Relaxed crystal structures

LaAuZnAs2 (P3m1), relaxed in r2SCAN:
{"group": "P3m1", "cell": {"a": 4.343, "c": 6.98}, "sites": [["La", "1a", 0, 0, 0], ["Au", "1b", "1/3", "2/3", 0.3201], ["Zn", "1c", "2/3", "1/3", 0.6182], ["As", "1b", "1/3", "2/3", 0.7333], ["As", "1c", "2/3", "1/3", 0.2531]]}

LaAgCdP2 (P3m1), relaxed in r2SCAN:
{"group": "P3m1", "cell": {"a": 4.306, "c": 7.015}, "sites": [["La", "1a", 0, 0, 0], ["Ag", "1b", "1/3", "2/3", 0.3434], ["Cd", "1c", "2/3", "1/3", 0.6073], ["P", "1b", "1/3", "2/3", 0.7454], ["P", "1c", "2/3", "1/3", 0.2288]]}

PrAgZnAs2 (P3m1), relaxed in r2SCAN:
{"group": "P3m1", "cell": {"a": 4.307, "c": 6.976}, "sites": [["Pr", "1a", 0, 0, 0], ["Ag", "1b", "1/3", "2/3", 0.3493], ["Zn", "1c", "2/3", "1/3", 0.6089], ["As", "1b", "1/3", "2/3", 0.7351], ["As", "1c", "2/3", "1/3", 0.2365]]}

LaCuCdP2 (P3m1), relaxed in r2SCAN:
{"group": "P3m1", "cell": {"a": 4.158, "c": 7.14}, "sites": [["La", "1a", 0, 0, 0], ["Cu", "1b", "1/3", "2/3", 0.3061], ["Cd", "1c", "2/3", "1/3", 0.607], ["P", "1b", "1/3", "2/3", 0.7502], ["P", "1c", "2/3", "1/3", 0.2491]]}

LaCuCdAs2 (P3m1), relaxed in r2SCAN:
{"group": "P3m1", "cell": {"a": 4.291, "c": 7.3}, "sites": [["La", "1a", 0, 0, 0], ["Cu", "1b", "1/3", "2/3", 0.2976], ["Cd", "1c", "2/3", "1/3", 0.6085], ["As", "1b", "1/3", "2/3", 0.7527], ["As", "1c", "2/3", "1/3", 0.2472]]}
